Relaxed structures: P6222 TaGe2(10-10) on Cmcm YSi(001)

4 cells of TaGe2(10-10) on 6 of YSi(001), with [1-213] along [310]; the film is strained by +2.1% and −0.7% in the plane and +0.0% along its normal. The learned potential PET-MAD placed the film on the substrate, for up to three pairs of terminations. DFT then relaxed up to 6 Å on each side of the interface, with the rest of the substrate held and the rest of the film rigid, and the same atoms of each slab alone.

The interface (72 Ge, 36 Si, 36 Ta and 36 Y atoms), relaxed in r2SCAN+rVV10:
180
Lattice="6.4143 5.2628 0 -12.8287 10.5256 0 0 0 38.4" pbc="T T F"
Y -2.139 3.858 7.633
Y 2.137 3.858 7.633
Si -4.279 5.894 7.609
Si -0.003 5.894 7.609
Si 4.273 5.894 7.609
Y -8.553 9.121 7.633
Y -4.277 9.121 7.633
Y -0.001 9.121 7.633
Si -10.694 11.157 7.609
Si -6.418 11.157 7.609
Si -2.141 11.157 7.609
Y -6.415 14.383 7.633
Y 0.001 1.488 9.531
Si -4.276 4.475 9.541
Si 0.001 4.475 9.541
Si 4.277 4.475 9.541
Y -6.413 6.751 9.531
Y -2.137 6.751 9.531
Y 2.139 6.751 9.531
Si -10.69 9.738 9.541
Si -6.414 9.738 9.541
Si -2.138 9.738 9.541
Y -8.551 12.013 9.531
Y -4.275 12.013 9.531
Y -2.138 3.77 11.463
Y 2.138 3.77 11.463
Si -4.277 6.028 11.482
Si 0 6.028 11.482
Si 4.276 6.028 11.482
Y -8.553 9.033 11.463
Y -4.276 9.033 11.463
Y 0 9.033 11.463
Si -10.691 11.291 11.482
Si -6.415 11.291 11.482
Si -2.138 11.291 11.482
Y -6.414 14.296 11.463
Si -6.392 9.72 13.344
Si -10.684 9.75 13.339
Y -8.537 12.031 13.341
Y -0.022 1.47 13.395
Si -4.297 4.406 13.413
Si -0.032 4.432 13.447
Si 4.261 4.463 13.431
Y -6.389 6.707 13.407
Y -2.161 6.685 13.441
Y 2.098 6.694 13.439
Si -2.131 9.696 13.384
Y -4.236 12.002 13.366
Y -8.566 9.061 15.204
Si -10.621 11.348 15.224
Si -6.352 11.35 15.188
Si 4.223 6.021 15.342
Y -4.255 9.038 15.323
Si -2.101 11.324 15.316
Y -6.325 14.314 15.291
Y -2.231 3.698 15.422
Si -4.297 5.94 15.429
Si -0.076 5.935 15.418
Y -0.038 8.992 15.372
Y 2.093 3.772 15.519
Si -6.501 9.774 16.947
Y 0.009 1.449 17.21
Si 4.447 4.454 17.169
Si -2.192 9.748 17.172
Si -10.587 9.983 17.179
Y -6.357 6.831 17.322
Y -8.22 12.07 17.308
Y -4.14 12.111 17.314
Si -4.466 4.313 17.45
Si -0.27 4.465 17.422
Y -2.223 6.759 17.387
Y 2.062 6.625 17.503
Ge 2.389 3.748 18.783
Ta -2.157 3.091 18.922
Ta -0.494 9.251 19.021
Ta -5.689 10.274 19.216
Ta -10.463 11.597 19.22
Ge 4.548 5.586 19.357
Ge -6.178 13.01 19.395
Ge -0.092 6.594 19.474
Ge -4.798 7.829 19.501
Ge -10.112 9.085 19.462
Ge -7.885 6.471 19.603
Ge -3.149 5.294 19.66
Ge -3.085 9.774 19.942
Ge 0.094 2.033 20.137
Ge 1.765 8.473 20.088
Ge -8.046 11.064 20.155
Ta 2.32 5.953 20.866
Ta -3.856 12.234 20.922
Ta -8.576 13.69 20.901
Ta -0.705 4.492 20.987
Ta -5.476 5.73 20.997
Ta -2.388 7.358 20.961
Ta -7.169 8.601 20.993
Ta -5.764 15.218 21.026
Ge -2.376 2.558 21.715
Ge -0.716 9.154 21.782
Ge -10.341 11.805 21.835
Ge -5.53 10.46 21.87
Ge 1.785 3.77 22.217
Ge -9.725 9.241 22.326
Ge -6.219 12.953 22.347
Ge -2.974 5.089 22.4
Ge 4.686 5.34 22.351
Ge -0.073 6.677 22.387
Ge -4.865 7.961 22.358
Ge -1.394 11.639 22.377
Ta 0.049 1.92 23.085
Ta -7.971 11.116 23.129
Ta 1.67 8.521 23.158
Ta -3.133 9.81 23.166
Ge 2.335 5.939 23.735
Ge -0.611 4.453 23.775
Ge -5.44 5.782 23.792
Ge -2.46 7.276 23.788
Ge -7.276 8.59 23.779
Ge -3.827 12.356 23.778
Ge -8.661 13.673 23.756
Ge -5.676 15.166 23.781
Ge -2.348 2.576 24.498
Ge -0.744 9.155 24.498
Ge -5.555 10.47 24.498
Ge -10.366 11.786 24.498
Ta 1.802 3.781 25.228
Ta -3.009 5.097 25.228
Ta 4.729 5.322 25.225
Ta -0.082 6.638 25.225
Ta -4.893 7.953 25.225
Ta -9.703 9.269 25.225
Ta -1.405 11.676 25.228
Ta -6.216 12.991 25.228
Ge 0.059 1.919 26.02
Ge 1.663 8.497 26.02
Ge -3.148 9.813 26.02
Ge -7.959 11.128 26.02
Ge -0.57 4.438 26.672
Ge -5.381 5.754 26.672
Ge 2.297 5.979 26.666
Ge -2.513 7.295 26.666
Ge -7.324 8.611 26.666
Ge -3.777 12.332 26.672
Ge -8.588 13.648 26.672
Ge -5.721 15.189 26.666
Ta -2.348 2.578 27.33
Ta -0.745 9.156 27.33
Ta -5.555 10.472 27.33
Ta -10.366 11.787 27.33
Ge 1.775 3.769 28.073
Ge -3.036 5.084 28.073
Ge 4.767 5.333 28.078
Ge -0.043 6.649 28.078
Ge -4.854 7.965 28.078
Ge -9.665 9.28 28.078
Ge -1.432 11.663 28.073
Ge -6.243 12.979 28.073
Ge 0.066 1.92 28.984
Ge 1.67 8.498 28.984
Ge -3.141 9.814 28.984
Ge -7.952 11.13 28.984
Ta -0.668 4.422 29.436
Ta -5.478 5.738 29.436
Ta 2.391 5.995 29.428
Ta -2.42 7.31 29.428
Ta -7.23 8.626 29.428
Ta -12.041 9.942 29.428
Ta -3.875 12.316 29.436
Ta -8.686 13.632 29.436
Ge -2.339 2.572 30.255
Ge -0.736 9.151 30.255
Ge -5.546 10.466 30.255
Ge -10.357 11.782 30.255
Ge 1.58 3.795 30.844
Ge -3.23 5.111 30.844
Ge -1.627 11.69 30.844
Ge -6.438 13.005 30.844
Ge 4.975 5.303 30.855
Ge 0.164 6.618 30.855
Ge -4.647 7.934 30.855
Ge -9.457 9.25 30.855

The strained slab of P6222 TaGe2(10-10) alone (72 Ge and 36 Ta atoms), relaxed in r2SCAN+rVV10:
108
Lattice="6.4143 5.2628 0 -12.8287 10.5256 0 0 0 25.6" pbc="T T F"
Ta -2.345 2.598 6.987
Ta -0.741 9.177 6.987
Ta -5.553 10.491 6.987
Ta -10.363 11.807 6.987
Ge 2.072 3.853 7.065
Ge -2.739 5.169 7.065
Ge 4.466 5.291 7.065
Ge -7.55 6.485 7.065
Ge -0.345 6.607 7.065
Ge -5.154 7.922 7.065
Ge -9.966 9.238 7.065
Ge -5.947 13.062 7.065
Ge 0.061 1.942 7.907
Ge 1.665 8.521 7.907
Ge -3.146 9.837 7.907
Ge -7.957 11.152 7.907
Ta -0.593 4.435 8.696
Ta -5.404 5.751 8.696
Ta 2.321 6.028 8.695
Ta -2.489 7.344 8.695
Ta -7.299 8.66 8.695
Ta -12.111 9.975 8.695
Ta -3.8 12.329 8.696
Ta -8.611 13.645 8.696
Ge -2.343 2.6 9.586
Ge -0.74 9.179 9.585
Ge -5.55 10.495 9.586
Ge -10.361 11.81 9.586
Ge 1.838 3.78 10.053
Ge -2.973 5.096 10.053
Ge 4.7 5.367 10.053
Ge -7.784 6.412 10.052
Ge -0.111 6.683 10.053
Ge -4.921 7.999 10.053
Ge -9.732 9.314 10.053
Ge -6.18 12.99 10.053
Ta 0.062 1.943 10.869
Ta 1.666 8.521 10.87
Ta -3.145 9.837 10.87
Ta -7.956 11.152 10.87
Ge -0.606 4.489 11.524
Ge -5.417 5.805 11.524
Ge 2.333 5.974 11.521
Ge -2.478 7.289 11.521
Ge -7.289 8.605 11.521
Ge -3.813 12.383 11.524
Ge -8.624 13.699 11.524
Ge -5.685 15.184 11.521
Ge -2.344 2.599 12.248
Ge -0.74 9.178 12.248
Ge -5.551 10.493 12.248
Ge -10.362 11.809 12.248
Ta 1.806 3.804 12.979
Ta -3.005 5.12 12.979
Ta 4.733 5.345 12.976
Ta -7.815 6.436 12.979
Ta -0.078 6.661 12.976
Ta -4.889 7.976 12.976
Ta -9.699 9.292 12.976
Ta -6.212 13.014 12.979
Ge 0.063 1.941 13.771
Ge 1.667 8.52 13.771
Ge -3.144 9.836 13.771
Ge -7.955 11.151 13.771
Ge -0.566 4.461 14.422
Ge -5.377 5.777 14.422
Ge 2.301 6.002 14.416
Ge -2.509 7.318 14.416
Ge -7.32 8.633 14.416
Ge -3.773 12.355 14.422
Ge -8.584 13.671 14.422
Ge -5.717 15.212 14.416
Ta -2.344 2.6 15.08
Ta -0.741 9.179 15.08
Ta -5.551 10.495 15.08
Ta -10.362 11.81 15.08
Ge 1.779 3.792 15.823
Ge -3.032 5.107 15.823
Ge 4.771 5.356 15.829
Ge -0.039 6.672 15.829
Ge -4.85 7.987 15.829
Ge -9.661 9.303 15.829
Ge -1.428 11.686 15.823
Ge -6.239 13.002 15.823
Ge 0.07 1.943 16.734
Ge 1.674 8.521 16.734
Ge -3.137 9.837 16.734
Ge -7.948 11.152 16.734
Ta -0.664 4.445 17.186
Ta -5.474 5.761 17.186
Ta 2.395 6.018 17.179
Ta -2.416 7.333 17.179
Ta -7.226 8.649 17.179
Ta -12.037 9.965 17.179
Ta -3.871 12.339 17.186
Ta -8.682 13.655 17.186
Ge -2.335 2.595 18.005
Ge -0.731 9.174 18.005
Ge -5.542 10.489 18.005
Ge -10.353 11.805 18.005
Ge 1.584 3.818 18.594
Ge -3.226 5.134 18.594
Ge 4.979 5.326 18.606
Ge 0.168 6.641 18.606
Ge -4.643 7.957 18.606
Ge -9.453 9.273 18.606
Ge -1.623 11.712 18.594
Ge -6.434 13.028 18.594

The interface (72 Ge, 36 Si, 36 Ta and 36 Y atoms), relaxed in r2SCAN+rVV10:
180
Lattice="6.4143 5.2628 0 -12.8287 10.5256 0 0 0 38.4" pbc="T T F"
Y -2.139 3.858 7.637
Y 2.137 3.858 7.637
Si -4.279 5.894 7.612
Si -0.003 5.894 7.612
Si 4.273 5.894 7.612
Y -8.553 9.121 7.637
Y -4.277 9.121 7.637
Y -0.001 9.121 7.637
Si -10.694 11.157 7.612
Si -6.418 11.157 7.612
Si -2.141 11.157 7.612
Y -6.415 14.383 7.637
Y 0.001 1.488 9.534
Si -4.276 4.475 9.544
Si 0.001 4.475 9.544
Si 4.277 4.475 9.544
Y -6.413 6.751 9.534
Y -2.137 6.751 9.534
Y 2.139 6.751 9.534
Si -10.69 9.738 9.544
Si -6.414 9.738 9.544
Si -2.138 9.738 9.544
Y -8.551 12.013 9.534
Y -4.275 12.013 9.534
Y -2.138 3.77 11.467
Y 2.138 3.77 11.467
Si -4.277 6.028 11.486
Si 0 6.028 11.486
Si 4.276 6.028 11.486
Y -8.553 9.033 11.467
Y -4.276 9.033 11.467
Y 0 9.033 11.467
Si -10.691 11.291 11.486
Si -6.415 11.291 11.486
Si -2.138 11.291 11.486
Y -6.414 14.296 11.467
Y -0.013 1.452 13.416
Si -4.286 4.446 13.41
Si -0.003 4.439 13.39
Si 4.278 4.43 13.383
Y -6.422 6.719 13.415
Y -2.139 6.712 13.386
Y 2.144 6.717 13.417
Si -10.712 9.7 13.424
Si -6.41 9.687 13.399
Si -2.131 9.696 13.376
Y -8.57 11.96 13.406
Y -4.263 11.978 13.384
Y 2.182 3.654 15.292
Si -4.27 6.019 15.297
Si -0.002 6.011 15.266
Y -4.197 8.979 15.305
Si -10.732 11.232 15.339
Si -2.131 11.212 15.314
Si -6.4 11.276 15.275
Y -2.179 3.735 15.418
Si 4.268 5.979 15.362
Y -8.58 9.002 15.429
Y -0.045 9.004 15.382
Y -6.482 14.273 15.381
Si 0.14 4.391 17.024
Si -6.262 9.735 17.11
Y -4.268 12.024 17.133
Si -4.321 4.576 17.239
Y -6.488 6.707 17.273
Y 2.095 6.778 17.306
Si -10.797 9.765 17.28
Y -0.119 1.464 17.377
Si 3.96 4.455 17.352
Y -1.989 6.615 17.39
Y -8.439 11.787 17.351
Si -2.315 9.717 17.506
Ge 0.006 8.876 18.373
Ge -1.884 3.58 18.645
Ge 2.315 2.496 18.841
Ge -8.74 7.52 18.945
Ge -7.377 14.175 19.054
Ge 0.314 5.291 19.236
Ge -4.389 6.29 19.163
Ge -5.712 10.997 19.22
Ge -11.859 10.594 19.615
Ge -2.493 8.16 19.836
Ge -7.537 9.472 19.931
Ge 2.388 6.854 20.081
Ta 0.146 2.791 20.533
Ta -3.225 10.715 20.48
Ta -4.796 4.057 20.577
Ta 2.963 4.343 20.58
Ta -1.963 5.571 20.589
Ta -7.939 12.022 20.609
Ta -5.088 13.366 20.569
Ta -6.711 6.962 20.651
Ge 4.857 6.138 21.143
Ge -4.92 8.783 21.215
Ge -0.118 7.417 21.346
Ge -9.772 10.099 21.281
Ge -0.793 9.938 21.78
Ge 2.461 2.055 21.889
Ge -2.345 3.325 21.873
Ge 0.524 4.93 22.034
Ge -4.327 6.288 22
Ge -9.132 7.591 21.958
Ge -5.566 11.228 22.031
Ge -7.469 14.212 21.977
Ta -2.509 8.102 22.724
Ta -12.122 10.758 22.746
Ta 2.29 6.788 22.777
Ta -7.331 9.393 22.761
Ge 0.008 2.736 23.376
Ge -4.817 4.055 23.354
Ge 2.982 4.258 23.354
Ge -1.868 5.567 23.367
Ge -6.673 6.87 23.372
Ge -3.182 10.626 23.352
Ge -8.013 11.957 23.369
Ge -5.055 13.469 23.367
Ge 4.694 6.129 24.056
Ge -0.124 7.449 24.075
Ge -4.928 8.755 24.074
Ge -9.736 10.083 24.083
Ta 2.433 2.07 24.821
Ta -2.378 3.386 24.821
Ta 0.548 4.926 24.818
Ta -4.262 6.242 24.818
Ta -9.073 7.558 24.818
Ta -0.775 9.964 24.821
Ta -5.585 11.28 24.821
Ta -7.469 14.136 24.818
Ge 2.293 6.788 25.569
Ge -2.518 8.103 25.569
Ge -7.329 9.419 25.569
Ge -12.139 10.735 25.569
Ge 0.059 2.741 26.26
Ge -4.752 4.057 26.26
Ge 2.923 4.253 26.257
Ge -1.887 5.569 26.257
Ge -6.698 6.885 26.257
Ge -3.148 10.636 26.26
Ge -7.959 11.951 26.26
Ge -5.095 13.463 26.257
Ta 4.697 6.127 26.965
Ta -0.114 7.443 26.965
Ta -4.925 8.759 26.965
Ta -9.736 10.075 26.965
Ge 2.439 2.061 27.723
Ge -2.372 3.377 27.723
Ge 0.547 4.931 27.721
Ge -4.264 6.247 27.721
Ge -9.074 7.563 27.721
Ge -0.768 9.955 27.723
Ge -5.579 11.271 27.723
Ge -7.471 14.141 27.721
Ge 2.295 6.786 28.231
Ge -2.515 8.102 28.231
Ge -7.326 9.418 28.231
Ge -12.137 10.734 28.231
Ta 0.043 2.699 29.067
Ta -4.768 4.015 29.067
Ta 2.944 4.301 29.057
Ta -1.867 5.616 29.057
Ta -6.678 6.932 29.057
Ta -3.164 10.593 29.067
Ta -7.975 11.909 29.067
Ta -5.074 13.511 29.057
Ge 4.702 6.126 29.982
Ge -0.109 7.442 29.982
Ge -4.92 8.758 29.982
Ge -9.73 10.073 29.982
Ge 2.293 2.283 30.682
Ge -2.518 3.599 30.682
Ge 0.717 4.696 30.694
Ge -4.093 6.012 30.694
Ge -8.904 7.328 30.694
Ge -0.914 10.177 30.682
Ge -5.725 11.493 30.682
Ge -7.3 13.906 30.694
Ta 2.294 6.788 30.832
Ta -2.517 8.104 30.832
Ta -7.328 9.42 30.832
Ta -12.139 10.736 30.832

The strained slab of P6222 TaGe2(10-10) alone (72 Ge and 36 Ta atoms), relaxed in r2SCAN+rVV10:
108
Lattice="6.4143 5.2628 0 -12.8287 10.5256 0 0 0 25.6" pbc="T T F"
Ge -2.046 3.339 6.914
Ge 0.187 4.964 6.924
Ge -4.624 6.28 6.925
Ge -0.444 9.917 6.915
Ge -5.255 11.233 6.918
Ge -10.065 12.549 6.916
Ge -3.021 12.86 6.923
Ge -7.834 14.174 6.92
Ge 2.278 6.785 7.588
Ge -2.533 8.101 7.587
Ge -7.343 9.416 7.587
Ge -12.155 10.732 7.587
Ta 0.146 2.676 8.413
Ta -4.665 3.992 8.412
Ta 2.804 4.313 8.41
Ta -2.007 5.628 8.41
Ta -6.817 6.944 8.409
Ta -3.061 10.571 8.412
Ta -7.872 11.886 8.412
Ta -5.214 13.523 8.411
Ge 4.683 6.125 8.984
Ge -0.127 7.441 8.986
Ge -4.938 8.756 8.986
Ge -9.749 10.073 8.985
Ge -2.338 3.317 9.73
Ge 0.48 4.987 9.734
Ge -4.331 6.302 9.735
Ge -9.142 7.618 9.733
Ge -0.735 9.895 9.73
Ge -5.546 11.211 9.731
Ge -10.356 12.527 9.731
Ge -7.539 14.197 9.733
Ta 2.278 6.784 10.548
Ta -2.533 8.1 10.549
Ta -7.344 9.416 10.548
Ta -12.155 10.731 10.548
Ge 0.008 2.738 11.178
Ge -4.802 4.053 11.178
Ge 2.943 4.249 11.176
Ge -1.867 5.565 11.176
Ge -6.678 6.881 11.176
Ge -3.199 10.632 11.178
Ge -8.009 11.948 11.178
Ge -5.075 13.459 11.176
Ge 4.682 6.126 11.864
Ge -0.128 7.442 11.864
Ge -4.939 8.758 11.865
Ge -9.75 10.073 11.864
Ta 2.417 2.066 12.632
Ta -2.393 3.382 12.632
Ta 0.533 4.923 12.629
Ta -4.277 6.238 12.629
Ta -9.088 7.554 12.629
Ta -0.79 9.961 12.632
Ta -5.601 11.276 12.632
Ta -7.485 14.133 12.629
Ge 2.278 6.784 13.38
Ge -2.533 8.1 13.38
Ge -7.344 9.415 13.38
Ge -12.154 10.731 13.38
Ge 0.044 2.738 14.071
Ge -4.767 4.053 14.071
Ge 2.908 4.25 14.068
Ge -1.903 5.565 14.068
Ge -6.713 6.881 14.068
Ge -3.164 10.632 14.071
Ge -7.974 11.948 14.071
Ge -5.11 13.459 14.068
Ta 4.682 6.124 14.775
Ta -0.129 7.44 14.775
Ta -4.94 8.755 14.775
Ta -9.751 10.071 14.775
Ge 2.424 2.057 15.534
Ge -2.387 3.373 15.534
Ge 0.532 4.928 15.532
Ge -4.279 6.243 15.532
Ge -9.09 7.559 15.532
Ge -0.783 9.952 15.534
Ge -5.594 11.267 15.534
Ge -7.486 14.138 15.532
Ge 2.28 6.783 16.042
Ge -2.53 8.099 16.042
Ge -7.341 9.414 16.042
Ge -12.152 10.73 16.042
Ta 0.028 2.696 16.878
Ta -4.783 4.011 16.878
Ta 2.929 4.297 16.868
Ta -1.882 5.613 16.868
Ta -6.693 6.928 16.868
Ta -3.18 10.59 16.878
Ta -7.99 11.906 16.878
Ta -5.089 13.507 16.868
Ge 4.687 6.122 17.793
Ge -0.124 7.438 17.793
Ge -4.935 8.754 17.793
Ge -9.746 10.07 17.793
Ge 2.278 2.279 18.493
Ge -2.533 3.595 18.493
Ge 0.702 4.693 18.504
Ge -4.109 6.009 18.504
Ge -8.919 7.324 18.504
Ge -0.929 10.174 18.493
Ge -5.74 11.489 18.493
Ge -7.316 13.903 18.504
Ta 2.278 6.785 18.643
Ta -2.532 8.101 18.643
Ta -7.343 9.416 18.643
Ta -12.154 10.732 18.643
